Relaxed structures from a DFT study of interstitial Zn at the Lomer edge dislocation in Si (Fd-3m)

They can include metastable forms and reference structures, such as a clean host or a free molecule. Learned potentials proposed many of the starting structures, and made any amorphous part.

The defect in the dipole's cell (Si560Zn, charge +2), relaxed in r2SCAN:
561
Lattice="19.118 -19.3038 -1.9265 19.1181 19.3038 1.9234 0 0 15.3992" pbc="T T T"
Si 19.205 -17.25 -0.001
Si 21.217 -15.865 -0.002
Si 17.398 -15.836 0
Si 15.895 -11.682 -0.003
Si 19.63 -11.738 -0.003
Si 23.469 -11.731 -0.003
Si 12.127 -11.559 -0.002
Si 25.448 -10.367 -0.003
Si 10.196 -10.292 -0.001
Si 14.052 -10.293 -0.002
Si 17.783 -10.318 -0.004
Si 21.551 -10.343 -0.003
Si 8.27 -6.471 0
Si 12.11 -6.471 -0.002
Si 15.819 -6.306 -0.004
Si 19.526 -6.191 -0.004
Si 23.394 -6.167 -0.003
Si 27.35 -6.046 -0.003
Si 31.277 -6.048 -0.002
Si 10.191 -5.233 -0.001
Si 6.488 -5.018 0.001
Si 13.895 -5.017 -0.002
Si 17.577 -4.809 -0.003
Si 21.393 -4.804 -0.003
Si 25.287 -4.743 -0.003
Si 33.34 -4.745 -0.003
Si 29.314 -4.596 -0.002
Si 9 -1.239 -0.001
Si 11.379 -1.24 0
Zn 29.316 -1.204 -0.003
Si 5.415 -0.761 0
Si 14.964 -0.76 -0.002
Si 1.55 -0.708 0
Si 18.835 -0.707 -0.002
Si 22.704 -0.669 -0.003
Si 35.922 -0.67 -0.003
Si 26.635 -0.546 -0.002
Si 31.996 -0.544 -0.003
Si 18.85 -18.593 1.924
Si 17.587 -14.484 1.925
Si 21.398 -14.495 1.923
Si 19.534 -13.104 1.923
Si 23.396 -13.133 1.922
Si 15.828 -12.994 1.922
Si 10.192 -9.013 1.924
Si 14.049 -9.009 1.922
Si 17.781 -8.982 1.921
Si 21.551 -8.953 1.922
Si 25.448 -8.934 1.924
Si 29.313 -8.926 1.923
Si 8.261 -7.744 1.925
Si 12.126 -7.744 1.924
Si 15.894 -7.618 1.922
Si 19.627 -7.559 1.921
Si 23.469 -7.568 1.922
Si 27.374 -7.485 1.925
Si 10.189 -3.99 1.925
Si 6.584 -3.718 1.926
Si 13.794 -3.718 1.923
Si 17.375 -3.454 1.921
Si 21.204 -3.434 1.921
Si 33.486 -3.35 1.923
Si 25.142 -3.347 1.922
Si 29.315 -3.1 1.903
Si 8.503 -2.471 1.925
Si 11.876 -2.471 1.925
Si 4.988 -2.092 1.925
Si 15.394 -2.09 1.923
Si 19.193 -2.048 1.924
Si 23.048 -2.019 1.92
Si 35.58 -2.02 1.92
Si 27.04 -1.905 1.939
Si 31.592 -1.904 1.937
Si 7.939 1.9 1.924
Si 12.442 1.899 1.924
Si 3.942 2.024 1.925
Si 16.442 2.023 1.924
Si 20.301 2.052 1.925
Si 24.09 2.103 1.93
Si 34.538 2.105 1.929
Si 27.624 2.477 1.948
Si 31.006 2.477 1.949
Si 10.19 3.116 1.924
Si 6.044 3.348 1.924
Si 14.339 3.346 1.925
Si 18.289 3.436 1.926
Si 22.114 3.464 1.928
Si 25.7 3.719 1.927
Si 32.93 3.719 1.923
Si 29.316 3.991 1.923
Si 8.257 7.486 1.924
Si 12.13 7.485 1.924
Si 16.035 7.57 1.925
Si 19.876 7.562 1.926
Si 23.611 7.619 1.925
Si 27.379 7.744 1.923
Si 10.193 8.929 1.924
Si 14.057 8.935 1.924
Si 17.953 8.957 1.925
Si 21.723 8.983 1.926
Si 25.457 9.009 1.924
Si 23.681 12.996 1.925
Si 16.114 13.134 1.924
Si 19.979 13.109 1.925
Si 18.113 14.498 1.924
Si 21.928 14.491 1.925
Si 19.203 -17.251 3.848
Si 21.216 -15.866 3.847
Si 17.393 -15.841 3.849
Si 15.895 -11.682 3.847
Si 19.631 -11.737 3.847
Si 23.469 -11.731 3.848
Si 12.127 -11.559 3.848
Si 25.448 -10.368 3.848
Si 10.196 -10.292 3.849
Si 14.052 -10.293 3.848
Si 17.783 -10.318 3.846
Si 21.552 -10.343 3.847
Si 8.27 -6.471 3.85
Si 12.11 -6.471 3.848
Si 15.82 -6.306 3.846
Si 19.526 -6.19 3.846
Si 23.395 -6.166 3.847
Si 27.35 -6.039 3.85
Si 10.191 -5.233 3.85
Si 13.895 -5.017 3.848
Si 17.577 -4.809 3.847
Si 21.394 -4.803 3.847
Si 25.288 -4.742 3.848
Si 33.339 -4.744 3.849
Si 29.315 -4.582 3.848
Si 8.999 -1.239 3.85
Si 11.379 -1.239 3.85
Si 14.967 -0.76 3.848
Si 18.839 -0.707 3.848
Si 22.717 -0.669 3.847
Si 35.911 -0.669 3.848
Si 7.544 0.552 3.849
Si 12.837 0.551 3.849
Si 3.604 0.672 3.85
Si 16.781 0.671 3.85
Si 20.66 0.709 3.849
Si 34.108 0.771 3.85
Si 10.192 4.576 3.849
Si 6.171 4.744 3.849
Si 14.214 4.742 3.85
Si 33.02 5.02 3.848
Si 29.314 5.235 3.85
Si 8.231 6.04 3.849
Si 12.153 6.038 3.849
Si 27.393 6.47 3.848
Si 31.237 6.471 3.847
Si 17.955 10.348 3.85
Si 25.454 10.293 3.849
Si 16.037 11.733 3.85
Si 23.611 11.683 3.85
Si 22.124 15.846 3.85
Si 18.302 15.867 3.849
Si 20.312 17.255 3.849
Si 31.277 -6.04 3.85
Si 6.488 -5.018 3.851
Si 5.413 -0.761 3.85
Si 1.546 -0.708 3.85
Si 26.649 -0.548 3.853
Si 31.982 -0.549 3.853
Si 24.524 0.771 3.853
Si 28.125 1.227 3.857
Si 30.506 1.227 3.857
Si 18.106 4.806 3.85
Si 21.92 4.816 3.853
Si 25.607 5.019 3.851
Si 16.107 6.168 3.85
Si 19.972 6.196 3.852
Si 23.681 6.308 3.851
Si 21.723 10.319 3.85
Si 14.059 10.368 3.851
Si 19.878 11.742 3.85
Si 12.133 11.817 3.852
Si 18.849 -18.593 5.773
Si 17.586 -14.485 5.772
Si 21.397 -14.496 5.772
Si 19.534 -13.105 5.771
Si 23.396 -13.134 5.772
Si 15.826 -12.996 5.772
Si 10.191 -9.012 5.774
Si 14.048 -9.009 5.772
Si 17.782 -8.981 5.771
Si 21.551 -8.952 5.772
Si 25.448 -8.935 5.774
Si 29.312 -8.925 5.772
Si 8.261 -7.744 5.775
Si 12.126 -7.744 5.774
Si 15.894 -7.619 5.772
Si 19.627 -7.558 5.771
Si 23.469 -7.568 5.772
Si 27.373 -7.484 5.773
Si 10.189 -3.989 5.774
Si 6.583 -3.718 5.776
Si 13.796 -3.717 5.772
Si 17.378 -3.454 5.771
Si 21.21 -3.433 5.771
Si 25.162 -3.345 5.772
Si 33.466 -3.347 5.773
Si 29.315 -3.118 5.77
Si 8.503 -2.472 5.774
Si 11.877 -2.471 5.774
Si 4.986 -2.092 5.775
Si 15.396 -2.09 5.773
Si 19.197 -2.048 5.773
Si 23.058 -2.021 5.772
Si 35.569 -2.021 5.772
Si 27.059 -1.901 5.772
Si 31.57 -1.902 5.772
Si 7.939 1.9 5.774
Si 12.442 1.899 5.774
Si 3.941 2.024 5.774
Si 16.443 2.023 5.774
Si 20.303 2.05 5.773
Si 24.099 2.097 5.777
Si 34.53 2.099 5.774
Si 27.627 2.47 5.775
Si 31.004 2.471 5.775
Si 10.19 3.116 5.774
Si 6.044 3.347 5.774
Si 14.339 3.345 5.775
Si 18.291 3.435 5.775
Si 22.118 3.46 5.778
Si 25.706 3.716 5.774
Si 32.925 3.716 5.771
Si 29.316 3.987 5.772
Si 8.257 7.486 5.774
Si 12.13 7.485 5.774
Si 16.036 7.57 5.775
Si 19.874 7.564 5.776
Si 23.61 7.621 5.775
Si 27.379 7.744 5.773
Si 10.193 8.929 5.774
Si 14.057 8.934 5.776
Si 17.953 8.958 5.775
Si 21.722 8.984 5.776
Si 25.457 9.01 5.774
Si 23.681 12.996 5.775
Si 16.113 13.135 5.774
Si 19.978 13.11 5.775
Si 18.113 14.498 5.774
Si 21.927 14.491 5.775
Si 19.203 -17.251 7.697
Si 21.216 -15.866 7.697
Si 17.393 -15.841 7.694
Si 15.895 -11.681 7.696
Si 19.631 -11.737 7.696
Si 23.469 -11.732 7.697
Si 12.126 -11.559 7.697
Si 25.447 -10.37 7.697
Si 10.196 -10.292 7.699
Si 14.052 -10.293 7.697
Si 17.784 -10.318 7.695
Si 21.552 -10.343 7.696
Si 8.27 -6.47 7.699
Si 12.11 -6.47 7.698
Si 15.82 -6.306 7.696
Si 19.527 -6.191 7.696
Si 23.395 -6.166 7.696
Si 27.351 -6.036 7.697
Si 31.275 -6.037 7.698
Si 10.191 -5.233 7.699
Si 6.488 -5.018 7.7
Si 13.895 -5.017 7.698
Si 17.578 -4.809 7.696
Si 21.395 -4.803 7.696
Si 25.289 -4.742 7.696
Si 33.337 -4.743 7.698
Si 29.313 -4.574 7.697
Si 8.999 -1.239 7.699
Si 11.379 -1.239 7.699
Si 5.412 -0.761 7.7
Si 14.967 -0.76 7.697
Si 1.544 -0.708 7.7
Si 18.84 -0.707 7.697
Si 22.719 -0.669 7.696
Si 35.908 -0.67 7.697
Si 26.663 -0.552 7.697
Si 31.967 -0.552 7.697
Si 7.543 0.551 7.699
Si 12.837 0.551 7.699
Si 3.603 0.672 7.699
Si 16.781 0.671 7.699
Si 20.66 0.709 7.698
Si 24.531 0.763 7.698
Si 34.099 0.764 7.696
Si 28.125 1.236 7.697
Si 30.506 1.235 7.698
Si 10.192 4.576 7.699
Si 6.17 4.744 7.699
Si 14.214 4.743 7.699
Si 18.108 4.804 7.699
Si 21.92 4.817 7.699
Si 25.609 5.017 7.699
Si 33.018 5.018 7.696
Si 29.314 5.232 7.697
Si 8.231 6.039 7.699
Si 12.153 6.038 7.699
Si 16.109 6.166 7.699
Si 19.972 6.197 7.7
Si 23.683 6.306 7.7
Si 27.394 6.469 7.698
Si 31.236 6.47 7.696
Si 17.954 10.348 7.7
Si 21.722 10.321 7.7
Si 25.454 10.293 7.699
Si 14.058 10.367 7.701
Si 16.037 11.734 7.7
Si 19.877 11.743 7.7
Si 23.611 11.683 7.7
Si 12.134 11.819 7.7
Si 22.121 15.847 7.699
Si 18.295 15.868 7.699
Si 20.308 17.254 7.698
Si 18.85 -18.593 9.622
Si 17.586 -14.485 9.618
Si 21.398 -14.495 9.621
Si 19.534 -13.105 9.62
Si 23.396 -13.134 9.621
Si 15.828 -12.994 9.62
Si 10.191 -9.013 9.623
Si 14.048 -9.01 9.622
Si 17.781 -8.982 9.62
Si 21.551 -8.953 9.621
Si 25.448 -8.934 9.621
Si 29.312 -8.925 9.622
Si 8.261 -7.745 9.625
Si 12.126 -7.744 9.623
Si 15.894 -7.619 9.621
Si 19.627 -7.559 9.621
Si 23.469 -7.568 9.621
Si 27.373 -7.484 9.621
Si 10.189 -3.989 9.624
Si 6.583 -3.718 9.625
Si 13.795 -3.717 9.622
Si 17.378 -3.454 9.621
Si 21.21 -3.433 9.621
Si 25.161 -3.345 9.621
Si 33.466 -3.346 9.622
Si 29.315 -3.118 9.625
Si 8.503 -2.472 9.624
Si 11.877 -2.471 9.624
Si 4.986 -2.092 9.625
Si 15.396 -2.09 9.623
Si 19.197 -2.048 9.623
Si 23.058 -2.02 9.622
Si 35.569 -2.021 9.622
Si 27.059 -1.902 9.622
Si 31.57 -1.902 9.622
Si 7.939 1.9 9.624
Si 12.443 1.899 9.624
Si 3.942 2.023 9.624
Si 16.443 2.022 9.623
Si 20.304 2.05 9.623
Si 24.097 2.097 9.62
Si 34.53 2.099 9.618
Si 27.627 2.47 9.62
Si 31.003 2.47 9.62
Si 10.191 3.115 9.624
Si 6.044 3.347 9.623
Si 14.339 3.345 9.624
Si 18.291 3.434 9.625
Si 22.118 3.461 9.622
Si 25.706 3.716 9.623
Si 32.924 3.716 9.62
Si 29.315 3.987 9.622
Si 8.257 7.486 9.623
Si 12.129 7.485 9.624
Si 16.037 7.568 9.624
Si 19.874 7.564 9.624
Si 23.61 7.62 9.623
Si 27.379 7.744 9.622
Si 10.193 8.93 9.624
Si 14.059 8.932 9.624
Si 17.953 8.957 9.624
Si 21.722 8.984 9.625
Si 25.457 9.01 9.624
Si 23.68 12.996 9.624
Si 16.112 13.135 9.624
Si 19.976 13.11 9.625
Si 18.111 14.498 9.624
Si 21.926 14.492 9.624
Si 19.205 -17.25 11.546
Si 21.217 -15.865 11.546
Si 17.398 -15.837 11.544
Si 15.895 -11.683 11.546
Si 19.63 -11.738 11.546
Si 23.469 -11.732 11.546
Si 12.126 -11.56 11.547
Si 25.448 -10.368 11.546
Si 10.196 -10.292 11.549
Si 14.052 -10.294 11.547
Si 17.783 -10.319 11.546
Si 21.551 -10.344 11.546
Si 8.27 -6.471 11.549
Si 12.11 -6.471 11.548
Si 15.819 -6.306 11.545
Si 19.526 -6.191 11.545
Si 23.394 -6.166 11.546
Si 27.35 -6.039 11.544
Si 31.277 -6.04 11.544
Si 10.191 -5.233 11.549
Si 6.488 -5.018 11.55
Si 13.895 -5.017 11.547
Si 17.577 -4.809 11.546
Si 21.394 -4.803 11.546
Si 25.288 -4.743 11.545
Si 33.338 -4.744 11.546
Si 29.314 -4.582 11.547
Si 8.999 -1.239 11.549
Si 11.379 -1.239 11.549
Si 5.413 -0.761 11.549
Si 14.967 -0.76 11.547
Si 1.546 -0.708 11.549
Si 18.838 -0.707 11.546
Si 22.716 -0.67 11.547
Si 35.91 -0.669 11.546
Si 26.646 -0.549 11.542
Si 31.981 -0.548 11.541
Si 7.544 0.551 11.549
Si 12.837 0.551 11.549
Si 3.604 0.672 11.549
Si 16.78 0.672 11.548
Si 20.66 0.709 11.548
Si 24.522 0.772 11.544
Si 34.107 0.772 11.542
Si 28.124 1.226 11.537
Si 30.505 1.227 11.538
Si 10.192 4.576 11.548
Si 6.17 4.744 11.548
Si 14.214 4.742 11.549
Si 18.107 4.806 11.549
Si 21.92 4.816 11.546
Si 25.606 5.018 11.546
Si 33.02 5.021 11.543
Si 29.314 5.235 11.545
Si 8.231 6.039 11.548
Si 12.153 6.038 11.548
Si 16.108 6.167 11.549
Si 19.973 6.196 11.548
Si 23.681 6.308 11.549
Si 27.393 6.47 11.547
Si 31.236 6.471 11.546
Si 17.955 10.348 11.549
Si 21.723 10.32 11.55
Si 25.453 10.293 11.548
Si 14.059 10.367 11.547
Si 16.037 11.733 11.549
Si 19.878 11.742 11.55
Si 23.611 11.683 11.549
Si 12.134 11.818 11.548
Si 22.121 15.847 11.549
Si 18.295 15.868 11.549
Si 20.308 17.254 11.548
Si 27.624 2.476 13.446
Si 31.005 2.477 13.446
Si 18.857 -18.591 13.472
Si 17.585 -14.485 13.471
Si 21.398 -14.495 13.471
Si 19.534 -13.105 13.471
Si 23.396 -13.133 13.471
Si 15.826 -12.996 13.471
Si 10.191 -9.012 13.473
Si 14.048 -9.01 13.472
Si 17.782 -8.982 13.47
Si 21.55 -8.953 13.471
Si 25.448 -8.934 13.47
Si 29.312 -8.926 13.471
Si 8.261 -7.744 13.474
Si 12.126 -7.744 13.473
Si 15.894 -7.619 13.471
Si 19.627 -7.559 13.47
Si 23.469 -7.568 13.471
Si 27.374 -7.485 13.469
Si 10.189 -3.99 13.474
Si 6.584 -3.718 13.475
Si 13.794 -3.718 13.472
Si 17.375 -3.454 13.47
Si 21.203 -3.434 13.471
Si 25.142 -3.348 13.471
Si 33.487 -3.349 13.472
Si 29.315 -3.099 13.492
Si 8.503 -2.471 13.474
Si 11.876 -2.471 13.474
Si 4.988 -2.092 13.475
Si 15.394 -2.09 13.473
Si 19.193 -2.047 13.472
Si 23.048 -2.02 13.475
Si 35.58 -2.02 13.473
Si 27.037 -1.904 13.456
Si 31.592 -1.904 13.456
Si 7.939 1.9 13.474
Si 12.442 1.899 13.473
Si 3.942 2.024 13.473
Si 16.442 2.023 13.473
Si 20.301 2.051 13.472
Si 24.09 2.103 13.466
Si 34.538 2.105 13.463
Si 10.19 3.116 13.473
Si 6.045 3.348 13.473
Si 14.339 3.345 13.474
Si 18.289 3.436 13.474
Si 22.114 3.464 13.472
Si 25.7 3.719 13.471
Si 32.93 3.72 13.468
Si 29.315 3.991 13.471
Si 8.257 7.486 13.473
Si 12.13 7.485 13.473
Si 16.036 7.569 13.473
Si 19.876 7.562 13.474
Si 23.61 7.62 13.474
Si 27.379 7.744 13.472
Si 10.193 8.929 13.473
Si 14.057 8.934 13.473
Si 17.954 8.957 13.474
Si 21.723 8.983 13.475
Si 25.457 9.01 13.474
Si 23.681 12.996 13.474
Si 16.113 13.135 13.474
Si 19.978 13.11 13.474
Si 18.113 14.498 13.474
Si 21.927 14.491 13.474
Si 7.545 0.552 15.399
Si 12.836 0.551 15.399
Si 3.607 0.672 15.399
Si 16.778 0.671 15.399
Si 20.652 0.712 15.398
Si 24.495 0.789 15.398
Si 34.136 0.789 15.396
Si 28.099 1.274 15.397
Si 30.53 1.274 15.397
Si 10.192 4.576 15.398
Si 6.17 4.744 15.398
Si 14.214 4.742 15.399
Si 18.107 4.805 15.399
Si 21.921 4.815 15.399
Si 25.61 5.016 15.398
Si 33.017 5.018 15.395
Si 29.314 5.234 15.397
Si 8.231 6.04 15.398
Si 12.153 6.038 15.399
Si 16.108 6.168 15.399
Si 19.973 6.196 15.4
Si 23.683 6.306 15.399
Si 27.394 6.47 15.398
Si 31.236 6.47 15.396
Si 17.955 10.347 15.399
Si 21.723 10.32 15.4
Si 25.454 10.293 15.398
Si 14.059 10.368 15.397
Si 16.037 11.733 15.398
Si 19.878 11.742 15.399
Si 23.611 11.683 15.399
Si 12.133 11.817 15.395
Si 22.124 15.846 15.399
Si 18.302 15.867 15.399
Si 20.313 17.254 15.398
